Relaxed crystal structures

SrCaMgSi2O7 (P21), relaxed in r2SCAN:
{"group": "P2_1", "cell": {"a": 5.075, "b": 7.948, "c": 7.895, "beta": 91.08}, "sites": [["Sr", "2a", 0.0132, 0, 0.0874], ["Ca", "2a", -0.005, 0.6573, 0.4153], ["Mg", "2a", 0.4963, 0.8335, 0.7464], ["Si", "2a", 0.4296, 0.4766, 0.6015], ["Si", "2a", 0.4448, 0.1958, 0.8803], ["O", "2a", 0.2395, 0.696, 0.1216], ["O", "2a", 0.255, 0.9834, 0.3997], ["O", "2a", 0.2777, 0.4168, 0.429], ["O", "2a", 0.2941, 0.0247, 0.8207], ["O", "2a", 0.2835, 0.6486, 0.6606], ["O", "2a", 0.3112, 0.2546, 0.056], ["O", "2a", 0.3258, 0.3344, 0.7402]]}

BaMg2Si2O7 (C2/c), relaxed in r2SCAN:
{"group": "C2/c", "cell": {"a": 7.245, "b": 12.688, "c": 13.755, "beta": 90.21}, "sites": [["Ba", "8f", 0.1996, 0.0179, 0.1204], ["Mg", "4e", 0, 0.2293, 0.25], ["Mg", "4e", 0, 0.7691, 0.25], ["Mg", "8f", 0.0391, 0.235, 0.5095], ["Si", "8f", 0.1762, 0.3957, 0.6207], ["Si", "8f", 0.2142, 0.3729, 0.1337], ["O", "8f", 0.0049, 0.3204, 0.8654], ["O", "8f", 0.0762, 0.2741, 0.1138], ["O", "8f", 0.0911, 0.483, 0.1204], ["O", "8f", 0.1148, 0.1158, 0.9408], ["O", "8f", 0.1704, 0.1151, 0.2957], ["O", "8f", 0.222, 0.1418, 0.7536], ["O", "8f", 0.2514, 0.1394, 0.486]]}

Mg2SiO4 (Pnma), relaxed in r2SCAN:
{"group": "Pnma", "cell": {"a": 10.184, "b": 5.974, "c": 4.752}, "sites": [["Mg", "4a", 0, 0, 0], ["Mg", "4c", 0.2232, 0.25, 0.4913], ["Si", "4c", 0.4062, 0.25, 0.9259], ["O", "4c", 0.0535, 0.25, 0.7221], ["O", "4c", 0.4085, 0.25, 0.2659], ["O", "8d", 0.163, 0.5326, 0.2764]]}
